Relaxed structures: P-421m BaTe3(001) on Pm-3m BaSnO3(100)

1 cell of BaTe3(001) on 4 of BaSnO3(100), with [100] along [010]; the film is strained by +3.5% and +3.5% in the plane and −1.8% along its normal. The learned potential PET-MAD placed the film on the substrate, for up to three pairs of terminations. DFT then relaxed up to 6 Å on each side of the interface, with the rest of the substrate held and the rest of the film rigid, and the same atoms of each slab alone.

The interface (30 Ba, 60 O, 20 Sn and 30 Te atoms), relaxed in r2SCAN+rVV10:
140
Lattice="8.2465 0 0 0 8.2465 0 0 0 56" pbc="T T F"
O 2.059 2.06 6.772
O 6.182 2.06 6.772
O 2.059 6.183 6.772
O 6.182 6.183 6.772
Ba 0.001 4.122 6.896
Ba 4.125 4.122 6.896
Ba 0.001 8.245 6.896
Ba 4.125 8.245 6.896
O 0 2.06 8.832
Sn 2.061 2.059 8.811
O 4.123 2.06 8.832
Sn 6.184 2.059 8.811
O 2.062 4.122 8.832
O 6.185 4.122 8.832
O 0 6.183 8.832
Sn 2.061 6.183 8.811
O 4.123 6.183 8.832
Sn 6.184 6.183 8.811
O 2.062 8.245 8.832
O 6.185 8.245 8.832
O 2.061 2.062 10.881
O 6.184 2.062 10.881
Ba 4.121 4.12 10.911
Ba 8.244 4.12 10.911
O 2.061 6.185 10.881
O 6.184 6.185 10.881
Ba 4.121 8.244 10.911
Ba 8.244 8.244 10.911
O 2.062 0 12.945
O 6.185 0 12.945
O 0 2.062 12.945
Sn 2.062 2.062 12.945
O 4.123 2.062 12.945
Sn 6.185 2.062 12.945
O 2.062 4.123 12.945
O 6.185 4.123 12.945
O 0 6.185 12.945
Sn 2.062 6.185 12.945
O 4.123 6.185 12.945
Sn 6.185 6.185 12.945
Ba 0 0 15.006
Ba 4.123 0 15.006
O 2.062 2.062 15.006
O 6.185 2.062 15.006
Ba 0 4.123 15.006
Ba 4.123 4.123 15.006
O 2.062 6.185 15.006
O 6.185 6.185 15.006
O 2.062 0 17.068
O 6.185 0 17.068
O 0 2.062 17.068
Sn 2.062 2.062 17.068
O 4.123 2.062 17.068
Sn 6.185 2.062 17.068
O 2.062 4.123 17.068
O 6.185 4.123 17.068
O 0 6.185 17.068
Sn 2.062 6.185 17.068
O 4.123 6.185 17.068
Sn 6.185 6.185 17.068
Ba 0 0 19.13
Ba 4.123 0 19.13
O 2.062 2.062 19.13
O 6.185 2.062 19.13
Ba 0 4.123 19.13
Ba 4.123 4.123 19.13
O 2.062 6.185 19.13
O 6.185 6.185 19.13
O 6.177 0.003 21.165
Sn 2.054 2.065 21.19
O 4.122 2.064 21.229
Sn 6.19 2.059 21.185
O 8.246 2.055 21.162
O 2.059 4.117 21.157
O 6.188 4.124 21.22
Sn 2.063 6.175 21.177
O 4.123 6.18 21.157
Sn 6.181 6.189 21.179
O 8.245 6.189 21.218
O 2.065 8.244 21.225
O 2.121 6.091 23.228
O 6.124 6.246 23.24
Ba 0.005 0.014 23.279
Ba 4.107 0.008 23.261
O 6.255 2.028 23.25
O 1.986 2.116 23.262
Ba 0.004 4.106 23.301
Ba 4.121 4.104 23.273
O 4.13 2.04 25.071
O 2.022 8.193 25.109
O 6.196 4.183 25.246
Sn 2.064 6.164 25.235
Sn 6.185 6.227 25.245
Sn 6.179 2.029 25.279
Sn 2.068 2.058 25.31
O 8.228 2.076 25.347
O 8.245 6.176 25.298
O 2.09 4.134 25.372
O 6.195 8.235 25.42
O 4.124 6.22 25.522
Te 5.503 3.609 27.712
Te 2.297 0.815 27.961
Ba 3.926 6.165 29.41
Te 3.921 2.344 29.662
Ba 7.847 2.103 29.754
Te 7.703 6.506 30.357
Te 1.26 4.801 31.635
Te 6.131 8.078 32.014
Te 2.062 0.638 32.111
Te 5.427 3.992 32.133
Te 3.728 2.3 33.629
Ba 7.85 2.302 34.204
Ba 3.723 6.428 34.206
Te 7.834 6.428 34.77
Te 2.052 0.665 36.389
Te 5.397 3.939 36.388
Te 1.232 4.765 36.363
Te 6.213 8.099 36.374
Te 3.728 2.3 37.975
Ba 7.85 2.302 38.551
Ba 3.723 6.428 38.553
Te 7.834 6.428 39.117
Te 2.052 0.665 40.736
Te 5.397 3.939 40.734
Te 1.232 4.765 40.71
Te 6.213 8.099 40.721
Te 3.728 2.3 42.322
Ba 7.85 2.302 42.898
Ba 3.723 6.428 42.9
Te 7.834 6.428 43.464
Te 1.28 4.757 45.01
Te 6.166 8.113 45.022
Te 2.024 0.603 45.107
Te 5.425 4.011 45.073
Te 3.737 2.304 46.531
Ba 7.841 2.31 47.3
Ba 3.716 6.434 47.306
Te 7.832 6.415 47.662
Te 1.201 4.826 49.299
Te 6.255 8.026 49.307

The strained slab of P-421m BaTe3(001) alone (10 Ba and 30 Te atoms), relaxed in r2SCAN+rVV10:
40
Lattice="8.2465 0 0 0 8.2465 0 0 0 34.56" pbc="T T F"
Te 2.128 0.56 6.516
Te 5.367 3.796 6.52
Te 3.722 2.203 8.105
Ba 7.863 2.172 8.457
Ba 3.779 6.336 8.457
Te 7.799 6.396 9.201
Te 1.247 4.696 10.608
Te 6.154 8.032 10.721
Te 2.065 0.571 10.802
Te 5.36 3.871 10.797
Te 3.717 2.22 12.36
Ba 7.838 2.223 12.935
Ba 3.712 6.349 12.937
Te 7.823 6.349 13.502
Te 2.041 0.586 15.12
Te 5.386 3.86 15.118
Te 1.22 4.686 15.094
Te 6.202 8.02 15.105
Te 3.717 2.22 16.706
Ba 7.838 2.223 17.282
Ba 3.712 6.349 17.284
Te 7.823 6.349 17.848
Te 1.22 4.686 19.441
Te 2.041 0.586 19.466
Te 5.386 3.86 19.465
Te 6.202 8.02 19.452
Te 3.717 2.22 21.053
Ba 7.838 2.223 21.628
Ba 3.712 6.349 21.631
Te 7.823 6.349 22.195
Te 1.269 4.678 23.741
Te 2.013 0.524 23.838
Te 5.414 3.933 23.804
Te 6.155 8.034 23.753
Te 3.727 2.225 25.261
Ba 7.83 2.231 26.031
Ba 3.705 6.355 26.037
Te 7.821 6.336 26.393
Te 1.19 4.747 28.03
Te 6.244 7.947 28.038

The interface (30 Ba, 60 O, 20 Sn and 30 Te atoms), relaxed in r2SCAN+rVV10:
140
Lattice="8.2465 0 0 0 8.2465 0 0 0 56" pbc="T T F"
Sn 2.06 2.06 6.648
O 4.122 2.059 6.629
Sn 6.183 2.06 6.648
O 8.245 2.059 6.629
O 2.064 4.122 6.629
O 6.187 4.122 6.629
Sn 2.06 6.184 6.648
O 4.122 6.182 6.629
Sn 6.183 6.184 6.648
O 8.245 6.182 6.629
O 2.064 8.245 6.629
O 6.187 8.245 6.629
Ba 4.122 4.12 8.62
Ba 8.245 4.12 8.62
Ba 4.122 8.243 8.62
Ba 8.245 8.243 8.62
O 2.062 2.061 8.674
O 6.185 2.061 8.674
O 2.062 6.184 8.674
O 6.185 6.184 8.674
O 0.001 2.061 10.73
Sn 2.062 2.06 10.736
O 4.124 2.061 10.73
Sn 6.186 2.06 10.736
O 2.064 4.122 10.731
O 6.187 4.122 10.731
O 0.001 6.184 10.73
Sn 2.062 6.183 10.736
O 4.124 6.184 10.73
Sn 6.186 6.183 10.736
O 2.064 8.245 10.731
O 6.187 8.245 10.731
Ba 0 0 12.791
Ba 4.123 0 12.791
O 2.062 2.062 12.791
O 6.185 2.062 12.791
Ba 0 4.123 12.791
Ba 4.123 4.123 12.791
O 2.062 6.185 12.791
O 6.185 6.185 12.791
O 2.062 0 14.852
O 6.185 0 14.852
O 0 2.062 14.852
Sn 2.062 2.062 14.852
O 4.123 2.062 14.852
Sn 6.185 2.062 14.852
O 2.062 4.123 14.852
O 6.185 4.123 14.852
O 0 6.185 14.852
Sn 2.062 6.185 14.852
O 4.123 6.185 14.852
Sn 6.185 6.185 14.852
Ba 0 0 16.914
Ba 4.123 0 16.914
O 2.062 2.062 16.914
O 6.185 2.062 16.914
Ba 0 4.123 16.914
Ba 4.123 4.123 16.914
O 2.062 6.185 16.914
O 6.185 6.185 16.914
O 2.062 0 18.976
O 6.185 0 18.976
O 0 2.062 18.976
Sn 2.062 2.062 18.976
O 4.123 2.062 18.976
Sn 6.185 2.062 18.976
O 2.062 4.123 18.976
O 6.185 4.123 18.976
O 0 6.185 18.976
Sn 2.062 6.185 18.976
O 4.123 6.185 18.976
Sn 6.185 6.185 18.976
Ba 0 0.003 21.02
Ba 4.127 0.002 21.022
O 6.168 2.042 21.031
O 2.087 2.057 21.041
Ba 4.127 4.122 21.021
Ba 8.245 4.121 21.019
O 2.067 6.186 21.019
O 6.179 6.211 21.041
O 2.069 4.118 23.05
O 8.243 6.19 23.044
Sn 2.066 2.063 23.12
Sn 6.196 2.071 23.106
O 8.238 2.059 23.063
O 6.184 4.112 23.059
Sn 2.055 6.177 23.072
O 4.124 6.18 23.072
Sn 6.189 6.186 23.119
O 2.059 8.246 23.067
O 6.193 0.025 23.168
O 4.151 2.068 23.165
O 2.019 2.068 25.138
Ba 0.037 4.157 25.057
Ba 4.111 4.167 25.058
O 6.2 6.134 25.137
O 2.032 6.16 25.093
Ba 0.045 8.228 25.054
Ba 4.042 8.166 25.054
O 6.346 2.23 25.215
Te 5.866 1.699 27.405
Te 2.804 6.839 28.122
Te 4.493 0.287 29.683
Ba 0.004 0.082 29.925
Ba 4.34 4.064 29.911
Te 0.04 4.23 30.603
Te 1.767 2.546 32.009
Te 6.663 5.895 32.13
Te 5.929 1.781 32.304
Te 2.591 6.703 32.264
Te 4.233 0.093 33.826
Ba 0.108 0.096 34.401
Ba 4.228 4.222 34.404
Te 0.092 4.222 34.968
Te 5.902 1.733 36.585
Te 1.737 2.559 36.56
Te 6.718 5.893 36.572
Te 2.557 6.706 36.586
Te 4.233 0.093 38.173
Ba 0.108 0.096 38.748
Ba 4.228 4.222 38.751
Te 0.092 4.222 39.315
Te 5.902 1.733 40.932
Te 1.737 2.559 40.907
Te 6.718 5.893 40.918
Te 2.557 6.706 40.933
Te 4.233 0.093 42.52
Ba 0.108 0.096 43.095
Ba 4.228 4.222 43.097
Te 0.092 4.222 43.661
Te 1.785 2.551 45.207
Te 6.671 5.907 45.219
Te 5.93 1.806 45.27
Te 2.529 6.643 45.304
Te 4.243 0.099 46.728
Ba 0.1 0.104 47.497
Ba 4.221 4.228 47.503
Te 0.091 4.209 47.859
Te 1.706 2.62 49.497
Te 6.76 5.82 49.505
